Cubic Cs2VPbI6 from first principles

Cs2VPbI6 was derived from Cs2VPbBr6 (Fm-3m; itself a randomly generated crystal) by replacing Br by I.

How was it computed?
VASP relaxed the cell in PBEsol, with PBE PAW potentials (V_sv, I, Cs_sv, Pb_d), a 500 eV cutoff, Gaussian smearing of 0.02 eV. That geometry also served for the hybrid HSE06 (VASP). A copy was also relaxed with the machine-learned potential PET-OMat-S.

Computing times, on virtual CPUs of a shared server
Method | k-points | One run
PBEsol (VASP) | 4×4×4 | 3.7 min on 2 CPUs
LAK (VASP) | 4×4×4 | 14 min on 2 CPUs
HSE06 (VASP) | 2×2×2 | 4.5 min on 6 CPUs
PET-OMat-S | n/a | under 1 s on 1 CPU
One run is the wall time to compute the 10-atom cell from scratch, at fixed geometry with those k-points, plus any analysis of its bands, orbitals and charges, which differs between methods.

A machine-learned potential finds that this structure, once disturbed, distorts and gains at least 7 meV per atom. Spin-orbit coupling is left out of the properties listed below, though the crystal holds I and Pb. The formation energy's elemental references include the I2 molecule. The spins were started parallel, and another order may lie lower.

What does the calculation predict?
Property | Method and value
Band gap (eV) | PBEsol gives 0.51, HSE06 gives 2.86
Formation energy (eV/atom) | PBEsol gives −1.084, PET-OMat-S gives −1.053
Spin moment per atom (μB) | PBEsol gives 0.30, HSE06 gives 0.30
Volume per atom (Å³) | PBEsol gives 41.55, PET-OMat-S gives 44.86
Bulk modulus (GPa) | PBEsol gives 22, PET-OMat-S gives 18
Shear modulus (GPa) | PBEsol gives 10, PET-OMat-S gives 9

In PBEsol the valence edge is mainly V d; the conduction edge is mainly V d.

What is known of its stability?
At 0 K, PBEsol finds a vibration that is very soft or unstable.

Where are the atoms?
{"space_group": "Fm-3m (No. 225)", "abc_angstrom": [11.846, 11.846, 11.846], "angles": [90, 90, 90], "sites": [["V", "4a", 0, 0, 0], ["I", "24e", 0, 0, 0.2358], ["Cs", "8c", 0.25, 0.25, 0.25], ["Pb", "4b", 0, 0, 0.5]]}

V has 6 I at 2.79 Å; Pb has 6 I at 3.13 Å.